Relaxed surfaces of ScGa3Ru4 (Im-3m)

Miller indices refer to the conventional cell with roughly a = 6.1 Å. A slab's termination, or an adsorbate's site, needn't be the most stable one. Unless it was free, the lattice is the bulk crystal's, which may come from another functional.

A (110) slab (9 Ga, 12 Ru and 3 Sc atoms, net moment 4.9 μB), relaxed in r2SCAN with the first 8 atoms held:
24
Lattice="5.2697 0 0 -1.7566 4.9684 0 0 0 25.6568" pbc="T T F"
Ga 0 0 11.753
Ru 2.635 0 11.753
Ru -0.878 2.484 11.753
Sc 1.757 2.484 11.753
Ru 0.878 1.242 13.904
Ga 3.513 1.242 13.904
Ga 0 3.726 13.904
Ru 2.635 3.726 13.904
Sc 0 0 7.223
Ga 1.757 2.484 7.343
Ru 2.635 0 7.625
Ru -0.878 2.484 7.625
Ru 0.857 1.212 9.506
Ru 2.656 3.756 9.506
Ga 3.493 1.256 9.687
Ga 0.02 3.712 9.687
Ga 1.757 2.484 15.994
Sc 0 0 16.079
Ru 2.635 0 16.061
Ru -0.878 2.484 16.061
Ga 3.627 1.162 18.22
Ru 0.977 1.382 18.179
Ru 2.536 3.587 18.179
Ga -0.114 3.807 18.22

A (310) slab (18 Ga, 24 Ru and 6 Sc atoms, net moment 8 μB), relaxed in r2SCAN with the first 16 atoms held:
48
Lattice="6.085 0 0 -3.0425 9.6212 0 0 0 25.4833" pbc="T T F"
Ru 1.521 0 11.298
Ru 4.564 0 11.298
Ga 0 4.811 11.298
Ga 3.042 4.811 11.298
Ru 1.521 2.886 12.261
Ru 4.564 2.886 12.261
Ga 0 7.697 12.261
Sc 3.042 7.697 12.261
Ga 0 0.962 13.223
Ga 3.042 0.962 13.223
Ru -1.521 5.773 13.223
Ru 1.521 5.773 13.223
Sc 0 3.848 14.185
Ga 3.042 3.848 14.185
Ru -1.521 8.659 14.185
Ru 1.521 8.659 14.185
Ru -1.693 7.933 7.632
Ru 1.693 7.933 7.632
Ga 3.042 2.542 7.696
Ga 0 2.728 7.698
Sc 0 5.84 8.205
Ru 1.407 0.752 8.366
Ru 4.678 0.752 8.366
Ga 3.042 5.806 8.378
Ru 1.545 3.895 9.26
Ru 4.54 3.895 9.26
Ga 0 8.641 9.458
Ga 3.042 8.584 9.619
Sc 3.042 1.898 10.349
Ru -1.485 6.673 10.273
Ru 1.485 6.673 10.273
Ga 0 1.949 10.353
Ga 0 6.741 15.145
Ga 3.042 6.708 15.147
Ru 1.55 1.957 15.158
Ru 4.535 1.957 15.158
Ga 0 0.06 15.888
Sc 3.042 0.018 16.071
Ru 1.555 4.833 16.246
Ru 4.53 4.833 16.246
Ga 0 2.963 16.99
Ga 3.042 2.823 17.125
Ru -1.645 7.875 17.101
Ru 1.645 7.875 17.101
Ga 0 6.118 17.793
Ru 1.304 0.883 17.881
Ru 4.78 0.883 17.881
Sc 3.042 5.855 18.056

A (100) slab (12 Ga, 16 Ru and 4 Sc atoms, net moment 4.2 μB), relaxed in r2SCAN with the first 12 atoms held:
32
Lattice="6.085 0 0 0 6.085 0 0 0 27.07" pbc="T T F"
Ru 1.521 1.521 12.014
Ru 4.564 1.521 12.014
Ru 1.521 4.564 12.014
Ru 4.564 4.564 12.014
Sc 0 0 13.535
Ga 3.042 0 13.535
Ga 0 3.042 13.535
Ga 3.042 3.042 13.535
Ru 1.521 1.521 15.056
Ru 4.564 1.521 15.056
Ru 1.521 4.564 15.056
Ru 4.564 4.564 15.056
Ga 3.042 3.042 7.912
Ru 1.315 1.315 8.969
Ru 4.77 1.315 8.969
Ru 1.315 4.77 8.969
Ru 4.77 4.77 8.969
Ga 3.042 0 10.463
Ga 0 3.042 10.463
Sc 3.042 3.042 10.515
Ga 0 0 10.717
Ga 3.042 0 16.523
Ga 0 3.042 16.523
Ga 0 0 16.596
Sc 3.042 3.042 16.577
Ru 1.525 1.525 18.105
Ru 4.56 1.525 18.105
Ru 1.525 4.56 18.105
Ru 4.56 4.56 18.105
Ga 3.042 0 19.386
Ga 0 3.042 19.386
Sc 0 0 19.532

A (211) slab (15 Ga, 20 Ru and 5 Sc atoms, net moment 7.6 μB), relaxed in r2SCAN:
40
Lattice="5.2697 0 0 0 8.6055 0 0 0 27.3209" pbc="T T F"
Ga 5.215 2.149 7.513
Ru 2.58 2.188 7.85
Sc 3.652 8.317 8.426
Ru 1.011 4.191 8.634
Ga 3.667 4.438 8.729
Ru 1.007 0.164 8.815
Ga 1.754 6.421 9.81
Ru 4.276 2.061 9.873
Ru 4.462 6.512 9.903
Ga 1.672 2.212 10.161
Ru 2.688 8.554 11.051
Ga 0.025 0.016 11.229
Sc 0.007 4.313 11.158
Ru 2.653 4.352 11.171
Ga 3.497 2.147 12.385
Ru 0.911 6.467 12.39
Ga 3.531 6.46 12.434
Ru 0.845 2.171 12.484
Ru 4.391 0.016 13.66
Ga 1.757 4.346 13.66
Ru 4.391 4.285 13.66
Sc 1.757 8.591 13.66
Ru 2.668 2.171 14.837
Ga 0.016 2.147 14.936
Ru 2.602 6.467 14.931
Ga 5.252 6.46 14.887
Ga 3.488 0.016 16.091
Ru 0.861 4.352 16.15
Sc 3.507 4.313 16.163
Ru 0.825 8.554 16.27
Ga 1.842 2.212 17.16
Ru 4.507 2.061 17.448
Ru 4.321 6.512 17.418
Ga 1.759 6.421 17.511
Ru 2.507 0.164 18.506
Ga 5.116 4.438 18.592
Ru 2.502 4.191 18.687
Sc 5.13 8.317 18.895
Ru 0.933 2.188 19.471
Ga 3.568 2.149 19.807
